Relaxed point defects in HfZr2C2 (C2/c)

Each is one defect in a periodic cell, named by the atoms that it adds and removes. Nearby atoms may have rearranged, and its site needn't be the most stable one. Unless it was free, the lattice is the bulk crystal's, which may come from another functional.

One interstitial C atom (C29Hf14Zr28), relaxed in r2SCAN with the lattice free:
71
Lattice="-0.002 -9.9797 -0.0032 6.7457 -4.9868 5.4103 -13.2928 -0.0009 5.4365" pbc="T T T"
Hf -0.459 -9.281 1.341
Zr -0.46 -5.692 1.343
Zr -0.435 -2.491 1.353
C 0.487 -10.79 2.684
C -2.312 -9.141 2.708
C -2.356 -5.789 2.713
C -5.197 -4.159 2.711
C 0.533 -4.162 2.682
C -5.237 -0.8 2.72
Hf 4.363 -10.664 4.037
Zr -4.235 -9.25 4.045
Zr -1.388 -7.46 4.042
Hf -4.233 -5.654 4.041
Zr 4.365 -4.245 4.042
Zr 1.491 -12.455 4.051
Hf -7.102 -10.656 4.059
Hf -1.366 -10.65 4.051
Zr 1.521 -9.194 4.089
Zr -7.105 -7.461 4.061
Zr 4.281 -7.462 4.097
Hf 1.53 -5.729 4.108
Zr -7.101 -4.255 4.059
Zr -1.363 -4.259 4.051
Zr -4.228 -2.469 4.078
C -8.973 -10.783 5.418
C -3.242 -10.782 5.404
C 2.48 -10.785 5.396
C -11.875 -9.15 5.425
C 5.323 -9.151 5.396
C -6.145 -9.149 5.41
C -0.44 -9.147 5.413
C 2.461 -7.469 5.403
C -11.834 -5.794 5.42
C -6.103 -5.792 5.403
C -0.4 -5.787 5.409
C 5.363 -5.791 5.392
C -9.012 -4.16 5.428
C -3.282 -4.158 5.412
C 2.442 -4.152 5.409
Hf 3.393 -9.209 6.698
Zr 0.642 -7.476 6.708
Zr 3.402 -5.744 6.716
Zr -2.303 -12.468 6.766
Zr 3.43 -12.462 6.751
Zr -10.883 -10.682 6.784
Zr -5.156 -10.681 6.765
Zr 0.558 -10.693 6.763
Hf -8.016 -9.276 6.77
Hf -2.295 -9.275 6.768
Zr -10.888 -7.483 6.753
Zr -5.147 -7.479 6.759
Zr -8.015 -5.697 6.772
Zr -2.293 -5.694 6.77
Hf -10.883 -4.298 6.79
Hf -5.155 -4.29 6.766
Hf 0.56 -4.274 6.768
Zr -8.01 -2.491 6.771
C -1.305 -14.139 8.115
C -7.067 -10.779 8.123
C -1.344 -10.776 8.121
C -9.878 -9.152 8.111
C -4.166 -9.146 8.118
C -9.919 -5.793 8.12
C -4.205 -5.793 8.124
C -7.026 -4.163 8.12
Zr -3.216 -14.238 9.474
Zr -6.069 -12.451 9.473
Hf -3.215 -10.649 9.476
Zr -6.077 -9.245 9.472
Zr -3.223 -7.46 9.483
Hf -6.075 -5.664 9.474
